Monoclinic K2ThI5Br from first principles

This crystal was built from K2ThI6 (P-31m; itself a constructed crystal) by replacing 16.7% of the I by Br in an ordered pattern.

Method
The geometry is from r2SCAN+D3(BJ) (our DFT code, 500 eV cutoff) under symmetry constraints. Values from the hybrid HSE06+D3(BJ) (our DFT code) and rVV10 (our DFT code) follow a separate relaxation.

Computing times, on virtual CPUs of a shared AMD EPYC server
Method | k-points | One run
r2SCAN+D3(BJ) (our DFT code) | 3×3×4 | 87 s on 1 CPU
rVV10 (our DFT code) | 3×3×4 | 57 s on 1 CPU
LAK (VASP) | 3×3×4 | not given
HSE06+D3(BJ) (our DFT code) | 2×2×3 | 1.9 min on 1 CPU
One run is the wall time to compute the 9-atom cell from scratch, at fixed geometry with those k-points, plus any analysis of its bands, orbitals and charges, which differs between methods. Semilocal runs correct the energies, forces and stresses of HSE06+D3(BJ) (our DFT code) for a coarse k-mesh, and a single run's time leaves them out.

A machine-learned potential finds that this structure, once disturbed, distorts and gains at least 18 meV per atom. Spin-orbit coupling is left out of the properties listed below, though the crystal holds I and Th. The formation energy's elemental references include the Br2 molecule and the I2 molecule. HSE06+D3(BJ) (our DFT code): In tests on layered crystals, this functional made a layer's own lattice about 1% too small, and put the layers about 3% too close. The HSE06+D3(BJ) k-mesh is coarse, which can put its gap about 0.05 eV off.

Structure
The crystal is monoclinic (Cm). Its primitive cell in extended XYZ format, in Å:
9
Lattice="8.2977 0 0.3008 -4.1488 7.3385 -0.1504 0.2463 0 6.9952" pbc="T T T"
K -0.031 4.906 0.098
K 4.118 2.433 0.249
Br 2.367 0 1.612
I 6.075 0 5.495
I 7.072 2.157 2.096
I -2.618 5.132 5.056
I 2.923 5.181 1.945
I 1.531 2.206 5.206
Th 0.292 0 6.976

Properties
Band gap (eV): r2SCAN+D3(BJ) gives 3.64, HSE06+D3(BJ) gives 4.16, rVV10 gives 3.03
Formation energy (eV/atom): r2SCAN+D3(BJ) gives −1.859, rVV10 gives −1.740
Volume per atom (Å³): r2SCAN+D3(BJ) gives 47.27, HSE06+D3(BJ) gives 43.80, rVV10 gives 45.72
Harmonic-mean electron mass (m_e): HSE06+D3(BJ) gives 1.145

In r2SCAN+D3(BJ) the gap is nearly direct; the valence edge is mainly I p; the conduction edge is mainly Th f.

Stability
At 0 K, r2SCAN+D3(BJ) finds a vibration that is very soft or unstable.